Relaxed surfaces of BaK2Cu4F16 (P422)

Miller indices refer to the conventional cell with roughly a = 5.7 Å, c = 11.5 Å. A slab's termination, or an adsorbate's site, needn't be the most stable one. Unless it was free, the lattice is the bulk crystal's, which may come from another functional.

A (112) slab (4 Ba, 16 Cu, 64 F and 8 K atoms), relaxed in r2SCAN with the first 42 atoms held:
92
Lattice="7.9739 0 0 0 13.9769 0 0 0 29.1148" pbc="T T F"
F 3.241 0.337 12.212
F 0.746 0.355 12.186
F 3.241 7.419 12.202
F 0.746 7.367 12.277
F 6.026 3.076 12.577
F 5.964 10.123 12.617
Cu 1.993 1.355 12.9
Cu 5.98 1.355 12.9
Ba 0 4.879 12.92
Cu 1.993 8.402 12.94
Cu 5.98 8.402 12.94
K 0 11.867 12.92
K 3.987 11.867 12.92
F 5.964 13.611 13.223
F 6.026 6.681 13.264
F 3.241 2.338 13.638
F 0.746 2.39 13.563
F 3.241 9.42 13.628
F 0.746 9.402 13.655
F 2.01 12.76 14.449
F 1.948 5.83 14.49
F 5.935 1.653 14.625
F 5.997 8.699 14.666
F 7.228 5.144 15.476
F 7.228 12.039 15.487
F 4.733 12.058 15.46
F 4.733 5.092 15.551
F 2.039 0.801 15.851
F 1.977 7.848 15.891
Ba 3.987 2.604 16.195
Cu 1.993 6.127 16.215
Cu 5.98 6.127 16.215
K 0 9.592 16.195
K 3.987 9.592 16.195
Cu 1.993 13.057 16.174
Cu 5.98 13.057 16.174
F 2.039 4.407 16.538
F 1.977 11.337 16.498
F 4.733 0.116 16.838
F 7.228 0.064 16.913
F 4.733 7.127 16.929
F 7.228 7.146 16.903
F 2.073 2.786 8.356
F 2.545 9.644 8.45
F 2.095 12.19 8.644
F 2.097 5.319 8.785
F 5.899 2.356 8.898
F 5.448 9.362 8.985
F 4.484 4.371 9.419
F 7.768 10.19 9.547
K 3.921 0.29 9.669
K 0.136 0.711 9.653
Cu 2.153 3.835 9.748
Ba 3.752 7.376 9.71
Cu 2.195 10.807 9.724
Cu 6.098 3.826 9.837
Cu 6.145 10.776 9.775
F 4.523 11.427 10.065
F 7.753 3.377 10.256
F 6.796 12.277 10.418
F 2.259 2.366 10.737
F 6.32 5.334 10.701
F 2.371 9.454 10.864
F 1.933 11.91 11.074
F 5.97 1.04 11.184
F 2.15 4.853 11.193
F 5.856 8.092 11.229
F 6.137 2.629 17.922
F 1.983 6.443 17.931
F 1.869 13.367 17.886
F 5.92 9.55 18.041
F 6.358 12.005 18.251
F 2.333 2.149 18.414
F 6.246 5.117 18.378
F 2.809 9.182 18.697
F 3.766 4.106 18.859
F 0.536 10.033 19.05
Cu 2.111 3.656 19.278
Cu 2.158 10.683 19.34
Ba 7.739 0.107 19.405
Cu 6.14 3.647 19.367
K 7.908 7.192 19.445
Cu 6.182 10.652 19.391
K 4.123 6.772 19.461
F 3.781 11.269 19.568
F 0.497 3.111 19.696
F 1.461 12.098 20.13
F 1.912 5.126 20.217
F 6.084 2.164 20.33
F 6.082 9.269 20.471
F 6.532 11.815 20.665
F 6.06 4.697 20.759

A (100) slab (2 Ba, 8 Cu, 32 F and 4 K atoms), relaxed in r2SCAN with the first 19 atoms held:
46
Lattice="5.6384 0 0 0 11.4791 0 0 0 26.0424" pbc="T T F"
F 1.905 1.677 10.784
F 1.926 4.134 10.763
F 3.713 7.345 10.763
F 3.733 9.802 10.784
Ba 0 0 11.633
Cu 2.819 2.905 11.633
K 0 5.74 11.633
Cu 2.819 8.574 11.633
F 3.733 1.677 12.483
F 3.713 4.134 12.504
F 1.926 7.345 12.504
F 1.905 9.802 12.483
F 0.85 1.677 13.538
F 4.789 9.802 13.538
F 0.871 4.134 13.559
F 4.768 7.345 13.559
Cu 0 2.905 14.453
K 2.819 5.74 14.453
Cu 0 8.574 14.453
F 1.091 3.804 7.857
F 4.547 7.675 7.857
F 0.713 1.427 8.453
K 2.819 5.74 8.527
F 4.925 10.052 8.453
Cu 0.076 2.939 8.97
Cu 5.562 8.54 8.97
F 4.922 4.441 9.442
F 0.717 7.038 9.442
F 4.714 2.1 10.159
F 0.924 9.379 10.159
F 4.705 1.685 15.323
F 0.933 9.794 15.323
F 4.827 4.153 15.377
F 0.811 7.326 15.377
F 1.547 2.111 16.595
F 4.091 9.368 16.595
F 2.357 4.433 16.89
F 3.281 7.046 16.89
Ba 0 0 16.998
Cu 2.973 2.857 17.35
K 0 5.74 17.328
Cu 2.665 8.622 17.35
F 3.504 1.259 17.905
F 2.135 10.22 17.905
F 4.333 3.581 18.179
F 1.305 7.898 18.179

A (101) slab (3 Ba, 12 Cu, 48 F and 6 K atoms), relaxed in r2SCAN with the first 28 atoms held:
69
Lattice="5.6384 0 0 0 12.7891 0 0 0 31.1451" pbc="T T F"
K 0 2.666 13.042
F 3.713 4.491 12.969
F 0.85 10.968 12.961
F 3.713 0.841 13.116
F 0.85 7.152 13.123
F 0.871 0.376 14.063
F 3.733 6.687 14.071
Cu 2.819 5.21 14.292
Cu 0 11.668 14.323
F 1.926 3.723 14.531
F 4.789 10.162 14.602
F 4.768 3.258 15.479
F 1.905 9.697 15.549
K 2.819 1.423 15.573
F 1.905 5.938 15.596
Ba 0 7.817 15.573
F 4.768 12.377 15.667
F 4.789 5.473 16.543
F 1.926 11.912 16.614
Cu 0 3.967 16.822
Cu 2.819 10.425 16.853
F 0.871 2.47 17.082
F 3.733 8.948 17.074
F 3.713 2.005 18.029
F 0.85 8.482 18.022
K 0 0.18 18.103
F 0.85 4.667 18.184
F 3.713 11.144 18.177
F 1.234 1.169 8.099
K 0.1 5.761 8.38
F 2.833 6.219 8.484
F 4.545 8.145 8.648
Cu 0.08 1.449 9.346
F 0.452 3.185 9.293
Cu 2.937 7.804 9.331
F 5.216 12.552 9.326
F 1.302 7.536 10.007
F 2.882 9.46 9.971
F 2.011 12.085 10.482
F 4.52 1.778 10.598
K 2.788 3.829 10.59
F 4.439 5.893 10.572
Ba 0.084 10.203 10.568
F 1.857 1.524 11.524
F 4.649 8.063 11.731
Cu 2.866 0.096 11.78
F 0.751 5.01 11.861
Cu 5.474 6.515 11.855
F 3.895 11.482 11.975
F 3.646 4.313 18.906
F 0.929 10.649 19.181
Cu 2.8 2.812 19.28
Cu 5.586 9.2 19.359
F 4.607 7.733 19.508
F 1.969 1.3 19.625
F 1.839 3.584 20.511
F 4.67 9.96 20.614
F 4.608 2.705 20.707
Ba 5.491 5.403 20.666
F 5.316 0.326 20.877
F 1.258 7.961 20.907
F 2.755 6.042 21.058
K 2.624 11.712 21.078
Cu 0.133 1.818 21.692
Cu 2.831 7.7 21.65
F 2.787 9.287 22.343
F 4.378 7.315 22.369
F 1.346 0.964 22.588
F 0.368 3.302 22.596

A (111) slab (3 Ba, 12 Cu, 48 F and 6 K atoms), relaxed in r2SCAN with the first 26 atoms held:
69
Lattice="7.9739 0 0 3.987 12.1518 0 0 0 28.4018" pbc="T T F"
F 6.026 10.056 12.163
Ba 7.974 8.227 12.318
F 6.026 6.399 12.473
F 8.72 3.674 12.829
F 3.241 3.663 12.86
F 2.01 0.226 12.969
Cu 1.993 4.829 13.248
Cu 5.98 4.829 13.248
F 8.72 6.005 13.608
F 9.922 9.566 13.573
F 3.241 5.975 13.694
F 5.964 3.259 14.023
K 3.987 1.498 14.201
K 7.974 1.498 14.201
F 9.951 11.888 14.379
F 7.228 9.172 14.708
F 5.935 5.58 14.829
F 4.733 9.142 14.794
Cu 5.98 10.318 15.154
Cu 9.967 10.318 15.154
F 2.01 2.769 15.433
F 7.228 11.484 15.542
F 4.733 11.473 15.572
F 10.013 8.748 15.929
Ba 3.987 6.919 16.084
F 2.039 5.091 16.239
F 2.083 5.463 8.024
F 10.16 7.778 9.016
F 5.954 4.388 9.101
Cu 2.125 6.119 9.613
F 4.385 6.298 9.696
Cu 6.135 6.016 9.754
F 5.586 10.815 9.848
F 7.876 5.809 9.952
F 6.333 7.757 10.196
F 2.188 4.492 10.299
K 7.979 3.058 10.362
K 4.041 2.71 10.519
F 1.74 1.103 10.606
Ba 3.971 8.78 10.856
F 9.546 9.994 10.957
F 10.115 6.843 11.273
F 8.109 12.064 11.293
Cu 5.866 11.666 11.373
Cu 9.833 11.703 11.474
F 11.573 11.339 11.629
F 6.164 1.277 11.714
F 5.971 4.093 11.659
F 6.915 1.716 16.621
F 9.966 11.063 16.719
F 4.507 2.202 16.76
Cu 5.973 3.18 16.85
F 7.45 4.081 16.91
Cu 1.946 3.508 17.034
F 4.981 4.599 17.114
F 6.072 10.01 17.326
F 1.843 1.904 17.771
F 5.846 7.576 17.847
F 10.139 7.474 18.159
K 4.128 12.006 18.2
K 7.834 12.019 18.162
F 3.775 9.301 18.44
F 2.021 4.237 18.58
F 8.249 9.089 18.666
Cu 10.004 9.136 18.671
Cu 5.999 9.045 18.816
F 9.941 10.783 19.305
F 6.054 10.585 19.682
F 5.895 8.153 20.279
